Relaxed structures: Fm-3m Pt(111) on Pm-3m LaSn3(100)

14 cells of Pt(111) on 4 of LaSn3(100), with [1-21] along [010]; the film is strained by −0.8% and −1.8% in the plane and +2.0% along its normal. The learned potential PET-MAD placed the film on the substrate, for up to three pairs of terminations. DFT then relaxed up to 6 Å on each side of the interface, with the rest of the substrate held and the rest of the film rigid, and the same atoms of each slab alone.

The interface (La12Pt84Sn36), relaxed in r2SCAN+rVV10:
132
Lattice="4.7812 0 0 0 19.1246 0 0 0 40.32" pbc="T T F"
Sn 4.775 2.398 7.165
Sn 2.395 4.755 7.159
Sn 4.775 7.18 7.165
Sn 2.395 9.536 7.159
Sn 4.775 11.961 7.165
Sn 2.395 14.317 7.159
Sn 4.775 16.742 7.165
Sn 2.395 19.098 7.159
Sn 2.393 2.389 9.283
Sn 2.393 7.17 9.283
Sn 2.393 11.951 9.283
Sn 2.393 16.732 9.283
La 4.778 0 9.781
La 4.778 4.781 9.781
La 4.778 9.562 9.781
La 4.778 14.344 9.781
Sn 2.391 0 12.03
Sn 0 2.391 12.03
Sn 2.391 4.781 12.03
Sn 0 7.172 12.03
Sn 2.391 9.562 12.03
Sn 0 11.953 12.03
Sn 2.391 14.343 12.03
Sn 0 16.734 12.03
La 0 0 14.421
Sn 2.391 2.391 14.421
La 0 4.781 14.421
Sn 2.391 7.172 14.421
La 0 9.562 14.421
Sn 2.391 11.953 14.421
La 0 14.343 14.421
Sn 2.391 16.734 14.421
Sn 0.043 2.404 16.788
Sn 2.412 4.772 16.827
Sn 0.043 7.155 16.789
Sn 2.392 9.553 16.788
Sn 4.75 11.968 16.791
Sn 2.374 14.335 16.83
Sn 4.75 16.716 16.791
Sn 2.391 19.113 16.788
La 0.002 9.562 19.102
La 0 19.12 19.102
La 0.053 4.778 19.177
La 4.737 14.341 19.181
Sn 2.501 2.35 19.316
Sn 2.509 7.203 19.324
Sn 2.29 11.919 19.313
Sn 2.281 16.76 19.321
Pt 1.116 2.019 21.544
Pt 1.11 7.489 21.544
Pt 3.528 0.684 21.572
Pt 3.542 3.405 21.605
Pt 3.536 6.105 21.608
Pt 3.525 8.826 21.568
Pt 1.234 10.246 21.573
Pt 3.655 11.573 21.557
Pt 1.231 12.958 21.601
Pt 1.235 15.676 21.603
Pt 3.662 17.059 21.556
Pt 1.238 18.388 21.567
Pt 1.185 4.753 21.722
Pt 3.587 14.315 21.721
Pt 0.404 0.648 23.915
Pt 0.402 8.859 23.916
Pt 2.817 10.211 23.946
Pt 2.818 18.421 23.945
Pt 2.776 2.021 23.972
Pt 0.399 3.372 23.98
Pt 2.818 4.754 24.012
Pt 0.398 6.135 23.98
Pt 2.775 7.488 23.972
Pt 0.421 11.581 23.953
Pt 2.815 12.932 23.995
Pt 0.435 14.316 23.986
Pt 2.817 15.7 23.995
Pt 0.423 17.052 23.952
Pt 1.99 0.649 26.259
Pt 4.386 2.012 26.257
Pt 2.004 3.381 26.285
Pt 4.404 4.753 26.293
Pt 2.004 6.126 26.285
Pt 4.386 7.495 26.256
Pt 1.99 8.858 26.259
Pt 4.389 10.215 26.265
Pt 2.003 11.579 26.27
Pt 4.401 12.946 26.28
Pt 2.009 14.316 26.281
Pt 4.401 15.686 26.281
Pt 2.003 17.053 26.27
Pt 4.389 18.417 26.264
Pt 3.599 0.655 28.559
Pt 1.209 2.021 28.559
Pt 3.599 3.387 28.559
Pt 1.209 4.753 28.559
Pt 3.599 6.119 28.559
Pt 1.209 7.485 28.559
Pt 3.599 8.851 28.559
Pt 1.209 10.217 28.559
Pt 3.599 11.583 28.559
Pt 1.209 12.949 28.559
Pt 3.599 14.315 28.559
Pt 1.209 15.681 28.559
Pt 3.599 17.047 28.559
Pt 1.209 18.413 28.559
Pt 0.411 0.652 30.854
Pt 2.802 2.019 30.854
Pt 0.411 3.385 30.854
Pt 2.802 4.751 30.854
Pt 0.411 6.117 30.854
Pt 2.802 7.483 30.854
Pt 0.411 8.849 30.854
Pt 2.802 10.215 30.854
Pt 0.411 11.581 30.854
Pt 2.802 12.947 30.854
Pt 0.411 14.313 30.854
Pt 2.802 15.679 30.854
Pt 0.411 17.045 30.854
Pt 2.802 18.411 30.854
Pt 2.003 0.655 33.189
Pt 4.394 2.021 33.189
Pt 2.003 3.387 33.189
Pt 4.394 4.753 33.189
Pt 2.003 6.119 33.189
Pt 4.394 7.485 33.189
Pt 2.003 8.851 33.189
Pt 4.394 10.217 33.189
Pt 2.003 11.583 33.189
Pt 4.394 12.949 33.189
Pt 2.003 14.315 33.189
Pt 4.394 15.681 33.189
Pt 2.003 17.047 33.189
Pt 4.394 18.413 33.189

The strained slab of Fm-3m Pt(111) alone (Pt84), relaxed in r2SCAN+rVV10:
84
Lattice="4.7812 0 0 0 19.1246 0 0 0 25.6" pbc="T T F"
Pt 3.621 0.693 7.059
Pt 1.23 2.059 7.059
Pt 3.621 3.425 7.059
Pt 1.23 4.791 7.059
Pt 3.621 6.157 7.059
Pt 1.23 7.523 7.059
Pt 3.621 8.889 7.059
Pt 1.23 10.255 7.059
Pt 3.62 11.621 7.059
Pt 1.23 12.987 7.059
Pt 3.621 14.354 7.059
Pt 1.23 15.719 7.059
Pt 3.62 17.085 7.058
Pt 1.23 18.451 7.059
Pt 0.421 0.672 9.374
Pt 2.812 2.039 9.374
Pt 0.421 3.405 9.374
Pt 2.811 4.771 9.374
Pt 0.421 6.137 9.374
Pt 2.811 7.503 9.374
Pt 0.421 8.869 9.374
Pt 2.812 10.235 9.374
Pt 0.421 11.601 9.374
Pt 2.812 12.967 9.374
Pt 0.422 14.333 9.374
Pt 2.812 15.7 9.374
Pt 0.421 17.065 9.373
Pt 2.812 18.431 9.374
Pt 2.019 0.656 11.662
Pt 4.41 2.022 11.662
Pt 2.019 3.388 11.662
Pt 4.409 4.754 11.662
Pt 2.019 6.12 11.662
Pt 4.409 7.486 11.662
Pt 2.019 8.853 11.662
Pt 4.41 10.219 11.662
Pt 2.019 11.585 11.662
Pt 4.41 12.951 11.662
Pt 2.019 14.317 11.662
Pt 4.41 15.683 11.662
Pt 2.019 17.049 11.662
Pt 4.41 18.415 11.662
Pt 3.612 0.647 13.946
Pt 1.221 2.013 13.946
Pt 3.612 3.379 13.946
Pt 1.221 4.745 13.946
Pt 3.612 6.111 13.946
Pt 1.221 7.477 13.946
Pt 3.612 8.843 13.946
Pt 1.221 10.209 13.946
Pt 3.612 11.575 13.946
Pt 1.221 12.941 13.946
Pt 3.612 14.307 13.946
Pt 1.221 15.673 13.946
Pt 3.612 17.039 13.946
Pt 1.221 18.405 13.946
Pt 0.423 0.644 16.241
Pt 2.814 2.011 16.241
Pt 0.423 3.377 16.241
Pt 2.814 4.743 16.241
Pt 0.423 6.109 16.241
Pt 2.814 7.475 16.241
Pt 0.423 8.841 16.241
Pt 2.814 10.207 16.241
Pt 0.423 11.573 16.241
Pt 2.814 12.939 16.241
Pt 0.423 14.305 16.241
Pt 2.814 15.671 16.241
Pt 0.423 17.037 16.241
Pt 2.814 18.403 16.241
Pt 2.015 0.647 18.576
Pt 4.406 2.013 18.576
Pt 2.015 3.379 18.576
Pt 4.406 4.745 18.576
Pt 2.015 6.111 18.576
Pt 4.406 7.477 18.576
Pt 2.015 8.843 18.576
Pt 4.406 10.209 18.576
Pt 2.015 11.575 18.576
Pt 4.406 12.941 18.576
Pt 2.015 14.307 18.576
Pt 4.406 15.673 18.576
Pt 2.015 17.039 18.576
Pt 4.406 18.405 18.576

The interface (La12Pt84Sn36), relaxed in r2SCAN+rVV10:
132
Lattice="4.7812 0 0 0 19.1246 0 0 0 40.32" pbc="T T F"
La 4.77 0.001 7.362
Sn 2.377 2.389 7.361
La 4.77 4.783 7.362
Sn 2.377 7.17 7.361
La 4.77 9.564 7.362
Sn 2.377 11.951 7.361
La 4.77 14.345 7.362
Sn 2.377 16.732 7.361
Sn 2.391 0.004 9.617
Sn 0.001 2.393 9.62
Sn 2.391 4.785 9.617
Sn 0.001 7.175 9.62
Sn 2.391 9.566 9.617
Sn 0.001 11.956 9.62
Sn 2.391 14.348 9.617
Sn 0.001 16.737 9.62
La 0 0 11.956
Sn 2.391 2.391 11.956
La 0 4.781 11.956
Sn 2.391 7.172 11.956
La 0 9.562 11.956
Sn 2.391 11.953 11.956
La 0 14.343 11.956
Sn 2.391 16.734 11.956
Sn 2.391 0 14.347
Sn 0 2.391 14.347
Sn 2.391 4.781 14.347
Sn 0 7.172 14.347
Sn 2.391 9.562 14.347
Sn 0 11.953 14.347
Sn 2.391 14.343 14.347
Sn 0 16.734 14.347
Sn 2.398 7.174 16.524
Sn 2.399 16.735 16.524
Sn 2.404 2.392 16.58
Sn 2.397 11.954 16.58
La 0.025 0.013 16.715
La 0.025 4.771 16.717
La 4.773 9.577 16.715
La 4.774 14.332 16.718
Sn 0.025 7.189 19.124
Sn 0.03 16.739 19.123
Sn 4.715 2.401 19.249
Sn 2.521 4.906 19.214
Sn 2.316 9.46 19.206
Sn 0.14 11.964 19.249
Sn 2.318 14.463 19.21
Sn 2.522 19.016 19.21
Pt 1.29 7.875 21.341
Pt 1.288 16.049 21.341
Pt 3.634 1.043 21.37
Pt 3.634 3.756 21.375
Pt 3.591 6.478 21.352
Pt 3.698 9.223 21.424
Pt 1.239 10.611 21.375
Pt 1.238 13.314 21.38
Pt 3.697 14.701 21.431
Pt 3.59 17.445 21.351
Pt 1.182 18.785 21.45
Pt 1.293 2.4 21.473
Pt 1.183 5.139 21.454
Pt 3.584 11.962 21.483
Pt 2.843 5.132 23.75
Pt 0.44 6.514 23.739
Pt 2.826 7.857 23.748
Pt 0.441 9.232 23.748
Pt 2.826 16.071 23.749
Pt 0.439 17.413 23.738
Pt 2.842 18.795 23.747
Pt 0.441 1.029 23.774
Pt 2.839 2.401 23.787
Pt 0.442 3.773 23.776
Pt 2.832 10.586 23.776
Pt 0.453 11.963 23.769
Pt 2.833 13.34 23.778
Pt 0.443 14.695 23.751
Pt 2.038 1.034 26.074
Pt 4.435 2.402 26.072
Pt 2.039 3.77 26.075
Pt 4.419 5.138 26.063
Pt 2.027 6.503 26.058
Pt 4.422 7.865 26.056
Pt 2.032 9.226 26.064
Pt 4.426 10.594 26.073
Pt 2.035 11.964 26.067
Pt 4.427 13.335 26.074
Pt 2.033 14.702 26.065
Pt 4.422 16.064 26.057
Pt 2.027 17.426 26.058
Pt 4.418 18.791 26.062
Pt 3.631 1.035 28.355
Pt 1.24 2.401 28.355
Pt 3.631 3.767 28.355
Pt 1.24 5.133 28.355
Pt 3.631 6.499 28.355
Pt 1.24 7.865 28.355
Pt 3.631 9.232 28.355
Pt 1.24 10.598 28.355
Pt 3.631 11.964 28.355
Pt 1.24 13.33 28.355
Pt 3.631 14.696 28.355
Pt 1.24 16.062 28.355
Pt 3.631 17.428 28.355
Pt 1.24 18.794 28.355
Pt 0.443 1.033 30.65
Pt 2.833 2.399 30.65
Pt 0.443 3.765 30.65
Pt 2.833 5.131 30.65
Pt 0.443 6.497 30.65
Pt 2.833 7.863 30.65
Pt 0.443 9.229 30.65
Pt 2.833 10.595 30.65
Pt 0.443 11.961 30.65
Pt 2.833 13.328 30.65
Pt 0.443 14.694 30.65
Pt 2.833 16.06 30.65
Pt 0.443 17.426 30.65
Pt 2.833 18.792 30.65
Pt 2.034 1.035 32.984
Pt 4.425 2.401 32.984
Pt 2.034 3.767 32.984
Pt 4.425 5.133 32.984
Pt 2.034 6.499 32.984
Pt 4.425 7.865 32.984
Pt 2.034 9.232 32.984
Pt 4.425 10.597 32.984
Pt 2.034 11.964 32.984
Pt 4.425 13.33 32.984
Pt 2.034 14.696 32.984
Pt 4.425 16.062 32.984
Pt 2.034 17.428 32.984
Pt 4.425 18.794 32.984
